Relaxed crystal structures

La2Cu2O5 (Pbam), relaxed in PBE:
{"group": "Pbam", "cell": {"a": 5.508, "b": 10.578, "c": 3.924}, "sites": [["La", "4g", 0.1938, 0.1369, 0], ["Cu", "4h", 0.205, 0.3949, 0.5], ["O", "2b", 0, 0, 0.5], ["O", "4g", 0.2165, 0.3956, 0], ["O", "4h", 0.0819, 0.7079, 0.5]]}

CuMnO3 (P-1), relaxed in PBE:
{"group": "P-1", "cell": {"a": 5.064, "b": 4.84, "c": 5.223, "alpha": 88.51, "beta": 68.21, "gamma": 120.05}, "sites": [["Cu", "2i", 0.272, 0.6303, 0.5654], ["Mn", "2i", 0.6878, 0.846, 0.9729], ["O", "2i", 0.8689, 0.7867, 0.2187], ["O", "2i", 0.5027, 0.0501, 0.239], ["O", "2i", 0.2492, 0.4495, 0.2215]]}

La5Fe3O12 (P1), relaxed in PBE:
{"group": "P1", "cell": {"a": 5.609, "b": 5.804, "c": 8.66, "alpha": 88.92, "beta": 88.2, "gamma": 89.86}, "sites": [["La", "1a", 0, 0, 0], ["La", "1a", 0.0259, 0.1039, 0.4568], ["La", "1a", 0.4688, 0.6009, 0.4526], ["La", "1a", 0.5116, 0.0514, 0.7278], ["La", "1a", 0.549, 0.5061, 0.0001], ["Fe", "1a", 0.0331, 0.5546, 0.7525], ["Fe", "1a", 0.5117, 0.0579, 0.2263], ["Fe", "1a", 0.9957, 0.5539, 0.2445], ["O", "1a", 0.1516, 0.6033, 0.9582], ["O", "1a", 0.1927, 0.8272, 0.6374], ["O", "1a", 0.2165, 0.8398, 0.2684], ["O", "1a", 0.2702, 0.3554, 0.6385], ["O", "1a", 0.29, 0.3467, 0.2705], ["O", "1a", 0.419, 0.0897, 0.0025], ["O", "1a", 0.603, 0.0185, 0.4481], ["O", "1a", 0.7341, 0.7615, 0.1757], ["O", "1a", 0.7478, 0.7458, 0.8086], ["O", "1a", 0.8039, 0.2643, 0.1777], ["O", "1a", 0.8343, 0.2744, 0.8105], ["O", "1a", 0.8832, 0.5098, 0.4496]]}

Cu4Mn3O8 (R-3m), relaxed in PBE:
{"group": "R-3m", "cell": {"a": 5.808, "c": 17.022}, "sites": [["Cu", "3a", 0, 0, 0], ["Cu", "9e", 0.5, 0, 0], ["Mn", "9d", 0.5, 0, 0.5], ["O", "6c", 0, 0, 0.1078], ["O", "18h", 0.5118, 0.4882, 0.1075]]}

Cu2MgMn3O8 (R-3m), relaxed in PBE:
{"group": "R-3m", "cell": {"a": 5.833, "c": 14.678}, "sites": [["Mg", "3a", 0, 0, 0], ["Mn", "9d", 0.5, 0, 0.5], ["Cu", "6c", 0, 0, 0.376], ["O", "6c", 0, 0, 0.2379], ["O", "18h", 0.1512, 0.8488, 0.0949]]}

Cu4Mn3O8 (C2/m), relaxed in PBE:
{"group": "C2/m", "cell": {"a": 10.041, "b": 5.829, "c": 5.928, "beta": 106.84}, "sites": [["Mn", "2b", 0, 0.5, 0], ["Mn", "4e", 0.25, 0.25, 0], ["Cu", "4h", 0, 0.267, 0.5], ["Cu", "4i", 0.2512, 0, 0.4906], ["O", "4i", 0.2057, 0, 0.1713], ["O", "4i", 0.6981, 0, 0.1812], ["O", "8j", 0.9407, 0.2685, 0.1774]]}

LaCr3O6 (R3), relaxed in PBE:
{"group": "R3", "cell": {"a": 5.294, "c": 13.762}, "sites": [["La", "3a", 0, 0, 0.366], ["Cr", "3a", 0, 0, 0.1328], ["Cr", "3a", 0, 0, 0.8206], ["Cr", "3a", 0, 0, 0.6191], ["O", "9b", 0.305, -0.031, 0.2124], ["O", "9b", 0.6888, 0.9106, 0.7225]]}
